Relaxed structures: R-3m RbSmO2(0001) on P63/mmc K3Bi(0001)

6 cells of RbSmO2(0001) on 2 of K3Bi(0001), with [1-100] along [11-20]; the film is strained by −0.9% and −0.9% in the plane and +0.5% along its normal. The learned potential PET-MAD placed the film on the substrate, for up to three pairs of terminations. DFT then relaxed up to 6 Å on each side of the interface, with the rest of the substrate held and the rest of the film rigid, and the same atoms of each slab alone.

The interface (10 Bi, 30 K, 36 O, 18 Rb and 18 Sm atoms), relaxed in r2SCAN+rVV10:
112
Lattice="6.1286 0 0 0 10.615 0 0 0 60.48" pbc="T T F"
K 0.005 3.541 7.475
K 3.07 8.849 7.475
Bi 3.071 1.774 9.241
Bi 0.007 7.082 9.241
K 0.007 0.003 9.314
K 3.071 5.31 9.314
K 6.125 3.537 11.121
K 3.061 8.845 11.121
K 3.064 1.769 12.925
K 0 7.077 12.925
K 0 0 14.74
Bi 0 3.538 14.74
K 3.064 5.308 14.74
Bi 3.064 8.846 14.74
K 3.064 1.769 16.555
K 0 7.077 16.555
K 0 3.538 18.354
K 3.064 8.846 18.354
K 0 0 20.169
Bi 3.064 1.769 20.169
K 3.064 5.308 20.169
Bi 0 7.077 20.169
K 0 3.538 21.983
K 3.064 8.846 21.983
K 3.064 1.769 23.782
K 0 7.077 23.782
K 0 0 25.597
Bi 0 3.538 25.597
K 3.064 5.308 25.597
Bi 3.064 8.846 25.597
K 3.064 1.769 27.412
K 0 7.077 27.412
K 0.036 3.575 29.472
K 3.063 8.806 29.46
K 6.108 0.004 30.314
K 3.165 5.286 30.622
Bi 3.075 1.726 30.905
Bi 0.012 7.118 30.905
Rb 1.645 3.555 33.889
Rb 1.801 10.431 33.873
Rb 1.878 6.856 33.975
K 4.812 1.837 34.059
K 4.904 8.499 34.052
O 2.817 1.635 35.843
O 2.84 8.699 35.849
O 5.882 10.473 35.822
O 5.9 3.356 35.934
O 2.769 5.162 35.937
O 5.921 6.982 35.94
Sm 0.784 1.63 37.103
Sm 3.835 3.412 37.066
Sm 0.756 5.166 37.096
Sm 3.851 6.919 37.081
Sm 0.789 8.706 37.117
Sm 3.855 10.477 37.071
O 4.861 1.613 38.251
O 1.801 3.384 38.274
O 4.845 5.166 38.269
O 1.81 6.95 38.276
O 4.866 8.72 38.255
O 1.824 10.476 38.26
Rb 2.824 1.632 40.368
Rb 5.888 3.401 40.368
Rb 2.824 5.17 40.368
Rb 5.888 6.939 40.368
Rb 2.824 8.709 40.368
Rb 5.888 10.478 40.368
O 0.781 1.632 42.445
O 3.845 3.401 42.445
O 0.781 5.17 42.445
O 3.845 6.94 42.445
O 0.781 8.709 42.445
O 3.845 10.478 42.445
Sm 4.867 1.632 43.635
Sm 1.803 3.401 43.635
Sm 4.867 5.17 43.635
Sm 1.803 6.939 43.635
Sm 4.867 8.709 43.635
Sm 1.803 10.478 43.635
O 2.824 1.632 44.825
O 5.888 3.401 44.825
O 2.824 5.17 44.825
O 5.888 6.939 44.825
O 2.824 8.709 44.825
O 5.888 10.478 44.825
Rb 0.781 1.632 46.902
Rb 3.845 3.401 46.902
Rb 0.781 5.17 46.902
Rb 3.845 6.939 46.902
Rb 0.781 8.709 46.902
Rb 3.845 10.478 46.902
O 1.766 3.398 48.943
O 1.766 6.936 48.943
O 1.766 10.474 48.943
O 4.904 1.63 48.992
O 4.904 5.168 48.992
O 4.904 8.706 48.992
Sm 2.836 1.63 50.044
Sm 2.836 5.168 50.044
Sm 2.836 8.706 50.044
Sm 5.867 3.397 50.176
Sm 5.867 6.935 50.176
Sm 5.867 10.473 50.176
O 3.789 3.398 51.146
O 3.789 6.937 51.146
O 3.789 10.475 51.146
O 0.855 1.63 51.26
O 0.855 5.168 51.26
O 0.855 8.707 51.26
Rb 1.93 3.401 53.078
Rb 1.93 6.939 53.078
Rb 1.93 10.478 53.078

The strained slab of R-3m RbSmO2(0001) alone (36 O, 18 Rb and 18 Sm atoms), relaxed in r2SCAN+rVV10:
72
Lattice="6.1286 0 0 0 10.615 0 0 0 32" pbc="T T F"
Rb 1.646 3.399 6.492
Rb 1.645 6.937 6.492
Rb 1.645 10.475 6.492
O 2.727 1.63 8.225
O 2.727 5.168 8.224
O 2.727 8.706 8.224
O 5.964 3.399 8.368
O 5.963 6.938 8.368
O 5.963 10.476 8.368
Sm 3.866 3.399 9.373
Sm 3.866 6.938 9.373
Sm 3.866 10.476 9.373
Sm 0.776 1.63 9.563
Sm 0.776 5.168 9.563
Sm 0.776 8.707 9.563
O 4.815 1.63 10.619
O 4.815 5.168 10.619
O 4.815 8.706 10.619
O 1.854 3.399 10.694
O 1.854 6.937 10.694
O 1.854 10.475 10.694
Rb 2.829 1.63 12.733
Rb 5.893 3.4 12.733
Rb 2.829 5.169 12.733
Rb 5.893 6.938 12.733
Rb 2.829 8.707 12.733
Rb 5.893 10.476 12.733
O 0.786 1.631 14.81
O 3.85 3.4 14.81
O 0.786 5.169 14.81
O 3.85 6.938 14.81
O 0.786 8.707 14.81
O 3.85 10.476 14.81
Sm 4.872 1.63 16
Sm 1.807 3.4 16
Sm 4.872 5.169 16
Sm 1.807 6.938 16
Sm 4.872 8.707 16
Sm 1.807 10.476 16
O 2.829 1.63 17.19
O 5.893 3.4 17.19
O 2.829 5.169 17.19
O 5.893 6.938 17.19
O 2.829 8.707 17.19
O 5.893 10.476 17.19
Rb 0.786 1.63 19.267
Rb 3.85 3.4 19.267
Rb 0.786 5.169 19.267
Rb 3.85 6.938 19.267
Rb 0.786 8.707 19.267
Rb 3.85 10.476 19.267
O 1.771 3.396 21.308
O 1.771 6.934 21.308
O 1.771 10.473 21.308
O 4.909 1.628 21.358
O 4.909 5.166 21.358
O 4.909 8.705 21.358
Sm 2.84 1.628 22.41
Sm 2.84 5.166 22.41
Sm 2.84 8.704 22.41
Sm 5.872 3.395 22.541
Sm 5.872 6.933 22.541
Sm 5.872 10.472 22.541
O 3.794 3.397 23.511
O 3.794 6.935 23.511
O 3.794 10.473 23.511
O 0.86 1.629 23.625
O 0.86 5.167 23.625
O 0.86 8.705 23.625
Rb 1.935 3.399 25.443
Rb 1.935 6.938 25.443
Rb 1.935 10.476 25.443
